Relaxed surfaces of Na2TiBr6 (R-3)

Miller indices refer to the conventional cell with roughly a = 7.2 Å, c = 20.2 Å. A slab's termination, or an adsorbate's site, needn't be the most stable one. Unless it was free, the lattice is the bulk crystal's, which may come from another functional.

A (0001) slab (18 Br, 6 Na and 3 Ti atoms), relaxed in r2SCAN+D3(BJ):
27
Lattice="7.0136 0 0 -3.5068 6.074 0 0 0 29.7329" pbc="T T F"
Br -0.933 1.818 7.384
Br 2.399 4.357 7.384
Br -1.466 5.973 7.384
Na 3.507 2.025 8.727
Ti 0 0 8.867
Na 0 4.049 9.039
Br 4.979 0.108 10.355
Br 1.111 1.708 10.355
Br 4.431 4.258 10.355
Br -1.164 2.369 13.387
Br 2.037 3.882 13.387
Br -0.874 5.897 13.387
Na 0 0 14.603
Ti 0 4.049 14.866
Na 3.507 2.025 15.13
Br 0.874 2.201 16.346
Br -2.037 4.217 16.346
Br 1.164 5.73 16.346
Br 2.396 0.316 19.377
Br 5.542 1.917 19.377
Br 2.583 3.841 19.377
Na 0 4.049 20.694
Ti 3.507 2.025 20.866
Na 0 0 21.005
Br 4.44 0.206 22.349
Br 1.466 2.126 22.349
Br 4.615 3.742 22.349

A (10-17) slab (30 Br, 10 Na and 5 Ti atoms), relaxed in r2SCAN+D3(BJ):
45
Lattice="7.0136 0 0 -3.5068 15.3812 0 0 0 28.2956" pbc="T T F"
Br -2.264 14.281 7.487
Br 5.016 0.363 7.959
Br 0.921 2.211 8.727
Na 0.045 13.486 9.043
Ti -3.464 15.29 9.401
Br 4.62 4.619 9.697
Na 3.531 1.932 9.962
Br 2.658 13.07 10.085
Br 1.464 6.079 10.346
Br -1.468 14.967 10.931
Na -0.003 3.623 11.102
Br 4.437 7.863 11.111
Br 5.871 0.981 11.401
Ti 3.51 5.581 11.748
Br 1.111 10.194 12.102
Br 2.598 3.334 12.393
Na -0.001 7.512 12.409
Br -2.045 11.655 12.748
Br 5.549 5.11 13.154
Na 3.508 9.224 13.529
Br 0.908 13.449 13.489
Br 2.395 6.57 13.786
Ti 0 11.193 14.148
Br 1.112 0.436 14.51
Br -0.908 8.938 14.807
Na 3.505 13.163 14.767
Br 4.971 1.896 15.142
Br 2.045 10.732 15.548
Br 0.909 3.672 15.902
Na 0.001 14.874 15.886
Br -1.111 12.193 16.193
Ti -0.003 1.425 16.548
Br 4.649 6.024 16.895
Na 3.51 3.382 17.194
Br 2.576 14.524 17.184
Br 1.468 7.42 17.364
Br 2.042 0.927 17.949
Br 4.355 9.317 18.211
Na -0.025 5.074 18.334
Br 5.901 2.387 18.599
Ti 3.464 7.097 18.895
Na -0.045 8.901 19.253
Br 2.586 4.794 19.568
Br -1.509 6.642 20.336
Br 2.264 8.106 20.809

A (0001) slab (24 Br, 8 Na and 4 Ti atoms), relaxed in r2SCAN+D3(BJ) with the first 12 atoms held:
36
Lattice="7.0136 0 0 -3.5068 6.074 0 0 0 35.7094" pbc="T T F"
Na 0 0 14.61
Ti 0 4.049 14.866
Na 3.507 2.025 15.123
Br 0.878 2.205 16.346
Br -2.037 4.211 16.346
Br 1.158 5.732 16.346
Br 2.349 0.342 19.363
Br 5.543 1.863 19.363
Br 2.628 3.869 19.363
Na 0 4.049 20.586
Ti 3.507 2.025 20.843
Na 0 0 21.1
Br -0.933 1.818 7.384
Br 2.399 4.357 7.384
Br -1.466 5.973 7.384
Na 3.507 2.025 8.727
Ti 0 0 8.867
Na 0 4.049 9.039
Br 4.979 0.108 10.355
Br 1.111 1.708 10.355
Br 4.431 4.258 10.355
Br -1.164 2.369 13.387
Br 2.037 3.882 13.387
Br -0.874 5.897 13.387
Br 4.38 0.177 22.323
Br 1.47 2.192 22.323
Br 4.67 3.705 22.323
Br -0.924 1.816 25.354
Br 2.396 4.366 25.354
Br -1.472 5.966 25.354
Na 3.507 2.025 26.671
Ti 0 0 26.842
Na 0 4.049 26.982
Br 4.973 0.101 28.325
Br 1.108 1.717 28.325
Br 4.44 4.256 28.325
